Relaxed structures from a DFT study of these cases:
- pseudomorphic Os on Pd(110)
- Os (P63/mmc)

They can include metastable forms and reference structures, such as a clean host or a free molecule. Learned potentials proposed many of the starting structures, and made any amorphous part.

Whole layers (OsPd11, net moment 4.6 μB), relaxed in r2SCAN+rVV10 with the first 3 atoms held:
12
Lattice="2.7509 0 0 0 3.8904 0 0 0 35.8" pbc="T T F"
Pd 0 0 2
Pd 1.375 1.945 3.376
Pd 0 0 4.751
Pd 1.375 1.945 6.14
Pd 0 0 7.508
Pd 1.375 1.945 8.891
Pd 0 0 10.27
Pd 1.375 1.945 11.657
Pd 0 0 13.023
Pd 1.375 1.945 14.405
Pd 0 0 15.943
Os 1.375 1.945 16.95

Whole layers (OsPd11), relaxed in PBEsol with the first 3 atoms held:
12
Lattice="2.7403 0 0 0 3.8754 0 0 0 35.6618" pbc="T T F"
Pd 0 0 1.992
Pd 1.37 1.938 3.362
Pd 0 0 4.733
Pd 1.37 1.938 6.112
Pd 0 0 7.476
Pd 1.37 1.938 8.853
Pd 0 0 10.219
Pd 1.37 1.938 11.599
Pd 0 0 12.966
Pd 1.37 1.938 14.323
Pd 0 0 15.894
Os 1.37 1.938 16.869

Whole layers (OsPd11), relaxed in rev-vdW-DF2 with the first 3 atoms held:
12
Lattice="2.769 0 0 0 3.916 0 0 0 36.0356" pbc="T T F"
Pd 0 0 2.013
Pd 1.385 1.958 3.398
Pd 0 0 4.782
Pd 1.385 1.958 6.177
Pd 0 0 7.555
Pd 1.385 1.958 8.946
Pd 0 0 10.327
Pd 1.385 1.958 11.722
Pd 0 0 13.102
Pd 1.385 1.958 14.473
Pd 0 0 16.063
Os 1.385 1.958 17.039

Whole layers (OsPd11, net moment 2.5 μB), relaxed in RPBE with the first 3 atoms held:
12
Lattice="2.8144 0 0 0 3.9801 0 0 0 36.6255" pbc="T T F"
Pd 0 0 2.046
Pd 1.407 1.99 3.453
Pd 0 0 4.86
Pd 1.407 1.99 6.28
Pd 0 0 7.68
Pd 1.407 1.99 9.095
Pd 0 0 10.5
Pd 1.407 1.99 11.922
Pd 0 0 13.32
Pd 1.407 1.99 14.72
Pd 0 0 16.357
Os 1.407 1.99 17.298

Whole layers (Os2Pd11), relaxed in PBEsol with the first 3 atoms held:
13
Lattice="2.7403 0 0 0 3.8754 0 0 0 35.6618" pbc="T T F"
Pd 0 0 1.992
Pd 1.37 1.938 3.362
Pd 0 0 4.733
Pd 1.37 1.938 6.113
Pd 0 0 7.476
Pd 1.37 1.938 8.851
Pd 0 0 10.225
Pd 1.371 1.938 11.595
Pd 0.001 0 12.963
Pd 1.371 1.938 14.336
Pd 0.001 0 15.661
Os 1.371 1.938 17.181
Os 0.001 0 18.206

Whole layers (Os2Pd11), relaxed in rev-vdW-DF2 with the first 3 atoms held:
13
Lattice="2.769 0 0 0 3.916 0 0 0 36.0356" pbc="T T F"
Pd 0 0 2.013
Pd 1.385 1.958 3.398
Pd 0 0 4.782
Pd 1.384 1.958 6.178
Pd 0 0 7.554
Pd 1.384 1.958 8.944
Pd 2.769 0 10.332
Pd 1.384 1.958 11.716
Pd 2.768 0 13.098
Pd 1.384 1.958 14.486
Pd 2.768 0 15.82
Os 1.384 1.958 17.363
Os 0 0 18.383

Whole layers (Os2Pd11, net moment 2.2 μB), relaxed in RPBE with the first 3 atoms held:
13
Lattice="2.8144 0 0 0 3.9801 0 0 0 36.6255" pbc="T T F"
Pd 0 0 2.046
Pd 1.407 1.99 3.453
Pd 0 0 4.86
Pd 1.407 1.99 6.281
Pd 0 0 7.677
Pd 1.407 1.99 9.092
Pd 0 0 10.502
Pd 1.407 1.99 11.911
Pd 0 0 13.317
Pd 1.407 1.99 14.728
Pd 2.814 0 16.076
Os 1.406 1.99 17.66
Os 2.813 0 18.646

Whole layers (Os2Pd11, net moment 3.7 μB), relaxed in r2SCAN+rVV10 with the first 3 atoms held:
13
Lattice="2.7509 0 0 0 3.8904 0 0 0 35.8" pbc="T T F"
Pd 0 0 2
Pd 1.375 1.945 3.376
Pd 0 0 4.751
Pd 1.375 1.945 6.143
Pd 2.749 0 7.509
Pd 1.373 1.945 8.894
Pd 2.748 0 10.275
Pd 1.372 1.945 11.654
Pd 2.748 0 13.03
Pd 1.373 1.945 14.41
Pd 2.749 0 15.739
Os 1.376 1.945 17.274
Os 0.001 0 18.287

Whole layers (Os2Pd11, net moment 3.9 μB), relaxed in r2SCAN+rVV10 with the first 3 atoms held:
13
Lattice="2.7509 0 0 0 3.8904 0 0 0 35.8" pbc="T T F"
Pd 0 0 2
Pd 1.375 1.945 3.376
Pd 0 0 4.751
Pd 1.375 1.945 6.142
Pd 0 0 7.507
Pd 1.375 1.945 8.889
Pd 0 0 10.269
Pd 1.375 1.945 11.644
Pd 0 0 13.023
Pd 1.375 1.945 14.418
Pd 0 0 15.817
Os 1.375 1.945 17.181
Os 1.375 0 18.493

Whole layers (Os2Pd11, net moment 4.9 μB), relaxed in r2SCAN+rVV10 with the first 3 atoms held:
13
Lattice="2.7509 0 0 0 3.8904 0 0 0 35.8" pbc="T T F"
Pd 0 0 2
Pd 1.375 1.945 3.376
Pd 0 0 4.751
Pd 1.375 1.945 6.141
Pd 0 0 7.506
Pd 1.375 1.945 8.891
Pd 0 0 10.264
Pd 1.375 1.945 11.645
Pd 0 0 13.016
Pd 1.375 1.945 14.426
Pd 0 0 15.736
Os 0 1.945 17.455
Os 1.375 0 18.363

Whole layers (Os2Pd11, net moment 4.2 μB), relaxed in r2SCAN+rVV10 with the first 3 atoms held:
13
Lattice="2.7509 0 0 0 3.8904 0 0 0 35.8" pbc="T T F"
Pd 0 0 2
Pd 1.375 1.945 3.376
Pd 0 0 4.751
Pd 1.375 1.945 6.141
Pd 0 0 7.505
Pd 1.375 1.945 8.889
Pd 0 0 10.262
Pd 1.375 1.945 11.643
Pd 0 0 13.008
Pd 1.375 1.945 14.428
Pd 0 0 15.732
Os 0 1.945 17.507
Os 0 0 18.796

Whole layers (Os3Pd11), relaxed in PBEsol with the first 3 atoms held:
14
Lattice="2.7403 0 0 0 3.8754 0 0 0 35.6618" pbc="T T F"
Pd 0 0 1.992
Pd 1.37 1.938 3.362
Pd 0 0 4.733
Pd 1.37 1.938 6.111
Pd 0 0 7.475
Pd 1.371 1.938 8.847
Pd 0.001 0 10.226
Pd 1.371 1.938 11.591
Pd 0.001 0 12.968
Pd 1.371 1.938 14.363
Pd 0.001 0 15.726
Os 1.371 1.938 17.068
Os 0.002 0 18.466
Os 1.372 1.938 19.552

Whole layers (Os3Pd11), relaxed in rev-vdW-DF2 with the first 3 atoms held:
14
Lattice="2.769 0 0 0 3.916 0 0 0 36.0356" pbc="T T F"
Pd 0 0 2.013
Pd 1.385 1.958 3.398
Pd 0 0 4.782
Pd 1.385 1.958 6.176
Pd 0 0 7.554
Pd 1.384 1.958 8.94
Pd 0 0 10.333
Pd 1.384 1.958 11.713
Pd 0 0 13.104
Pd 1.384 1.958 14.515
Pd 2.769 0 15.887
Os 1.384 1.958 17.24
Os 2.766 0 18.648
Os 1.381 1.958 19.733

Whole layers (Os3Pd11, net moment 2.2 μB), relaxed in RPBE with the first 3 atoms held:
14
Lattice="2.8144 0 0 0 3.9801 0 0 0 36.6255" pbc="T T F"
Pd 0 0 2.046
Pd 1.407 1.99 3.453
Pd 0 0 4.86
Pd 1.408 1.99 6.279
Pd 0.002 0 7.676
Pd 1.41 1.99 9.086
Pd 0.003 0 10.502
Pd 1.411 1.99 11.904
Pd 0.004 0 13.32
Pd 1.412 1.99 14.758
Pd 0.004 0 16.148
Os 1.412 1.99 17.503
Os 0.006 0 18.932
Os 1.413 1.99 19.987

Whole layers (Os3Pd11, net moment 3.5 μB), relaxed in r2SCAN+rVV10 with the first 3 atoms held:
14
Lattice="2.7509 0 0 0 3.8904 0 0 0 35.8" pbc="T T F"
Pd 0 0 2
Pd 1.375 1.945 3.376
Pd 0 0 4.751
Pd 1.375 1.945 6.141
Pd 2.75 0 7.507
Pd 1.375 1.945 8.888
Pd 2.751 0 10.271
Pd 1.375 1.945 11.65
Pd 0 0 13.021
Pd 1.376 1.945 14.432
Pd 0 0 15.82
Os 1.376 1.945 17.063
Os 1.377 0 18.634
Os 0.002 1.945 19.421

Whole layers (Os3Pd11, net moment 3.6 μB), relaxed in r2SCAN+rVV10 with the first 3 atoms held:
14
Lattice="2.7509 0 0 0 3.8904 0 0 0 35.8" pbc="T T F"
Pd 0 0 2
Pd 1.375 1.945 3.376
Pd 0 0 4.751
Pd 1.375 1.945 6.142
Pd 0 0 7.509
Pd 1.375 1.945 8.891
Pd 0 0 10.274
Pd 1.375 1.945 11.655
Pd 0 0 13.023
Pd 1.375 1.945 14.435
Pd 0 0 15.832
Os 1.375 1.945 17.048
Os 1.375 0 18.689
Os 1.375 1.945 19.995

Whole layers (Os3Pd11, net moment 3.8 μB), relaxed in r2SCAN+rVV10 with the first 3 atoms held:
14
Lattice="2.7509 0 0 0 3.8904 0 0 0 35.8" pbc="T T F"
Pd 0 0 2
Pd 1.375 1.945 3.376
Pd 0 0 4.751
Pd 1.376 1.945 6.141
Pd 0.001 0 7.507
Pd 1.377 1.945 8.888
Pd 0.003 0 10.273
Pd 1.379 1.945 11.646
Pd 0.004 0 13.03
Pd 1.38 1.945 14.435
Pd 0.004 0 15.799
Os 1.381 1.945 17.146
Os 0.006 0 18.549
Os 1.38 1.945 19.622

Whole layers (Os3Pd11, net moment 5.3 μB), relaxed in r2SCAN+rVV10 with the first 3 atoms held:
14
Lattice="2.7509 0 0 0 3.8904 0 0 0 35.8" pbc="T T F"
Pd 0 0 2
Pd 1.375 1.945 3.376
Pd 0 0 4.751
Pd 1.375 1.945 6.141
Pd 0 0 7.505
Pd 1.375 1.945 8.891
Pd 0 0 10.262
Pd 1.375 1.945 11.651
Pd 0 0 13.01
Pd 1.375 1.945 14.444
Pd 0 0 15.733
Os 0 1.945 17.401
Os 1.375 0 18.364
Os 1.375 1.945 19.802

Whole layers (Os3Pd11, net moment 3.8 μB), relaxed in r2SCAN+rVV10 with the first 3 atoms held:
14
Lattice="2.7509 0 0 0 3.8904 0 0 0 35.8" pbc="T T F"
Pd 0 0 2
Pd 1.375 1.945 3.376
Pd 0 0 4.751
Pd 1.375 1.945 6.141
Pd 0 0 7.505
Pd 1.375 1.945 8.889
Pd 0 0 10.263
Pd 1.375 1.945 11.649
Pd 0 0 12.998
Pd 1.375 1.945 14.463
Pd 0 0 15.675
Os 0 1.945 17.307
Os 0 0 18.84
Os 1.375 1.945 19.648

Whole layers (Os3Pd11, net moment 5.6 μB), relaxed in r2SCAN+rVV10 with the first 3 atoms held:
14
Lattice="2.7509 0 0 0 3.8904 0 0 0 35.8" pbc="T T F"
Pd 0 0 2
Pd 1.375 1.945 3.376
Pd 0 0 4.751
Pd 1.375 1.945 6.141
Pd 0 0 7.504
Pd 1.375 1.945 8.891
Pd 0 0 10.263
Pd 1.375 1.945 11.649
Pd 0 0 13.01
Pd 1.375 1.945 14.45
Pd 0 0 15.717
Os 0 1.945 17.317
Os 0 0 18.964
Os 0 1.945 20.262

Whole layers (OsPd11, net moment 3.6 μB), relaxed in r2SCAN+rVV10 with the first 3 atoms held:
12
Lattice="2.7509 0 0 0 3.8904 0 0 0 35.8" pbc="T T F"
Pd 0 0 2
Pd 1.375 1.945 3.376
Pd 0 0 4.751
Pd 1.375 1.945 6.141
Pd 0 0 7.507
Pd 1.375 1.945 8.892
Pd 0 0 10.273
Pd 1.375 1.945 11.632
Pd 0 0 13.045
Pd 1.375 1.945 14.399
Os 0 0 15.723
Pd 1.375 1.945 17.017

Whole layers (OsPd11), relaxed in PBEsol with the first 3 atoms held:
12
Lattice="2.7403 0 0 0 3.8754 0 0 0 35.6618" pbc="T T F"
Pd 0 0 1.992
Pd 1.37 1.938 3.362
Pd 0 0 4.733
Pd 1.37 1.938 6.112
Pd 0 0 7.477
Pd 1.37 1.938 8.85
Pd 0 0 10.224
Pd 1.37 1.938 11.577
Pd 0 0 12.979
Pd 1.37 1.938 14.326
Os 0 0 15.65
Pd 1.37 1.938 16.933

Whole layers (OsPd11), relaxed in rev-vdW-DF2 with the first 3 atoms held:
12
Lattice="2.769 0 0 0 3.916 0 0 0 36.0356" pbc="T T F"
Pd 0 0 2.013
Pd 1.385 1.958 3.398
Pd 0 0 4.782
Pd 1.385 1.958 6.177
Pd 0 0 7.557
Pd 1.385 1.958 8.943
Pd 0 0 10.333
Pd 1.385 1.958 11.699
Pd 0 0 13.116
Pd 1.385 1.958 14.477
Os 0 0 15.806
Pd 1.385 1.958 17.11

Whole layers (OsPd11, net moment 2.2 μB), relaxed in RPBE with the first 3 atoms held:
12
Lattice="2.8144 0 0 0 3.9801 0 0 0 36.6255" pbc="T T F"
Pd 0 0 2.046
Pd 1.407 1.99 3.453
Pd 0 0 4.86
Pd 1.407 1.99 6.281
Pd 0 0 7.681
Pd 1.407 1.99 9.093
Pd 0 0 10.508
Pd 1.407 1.99 11.895
Pd 0 0 13.342
Pd 1.407 1.99 14.721
Os 0 0 16.046
Pd 1.407 1.99 17.369
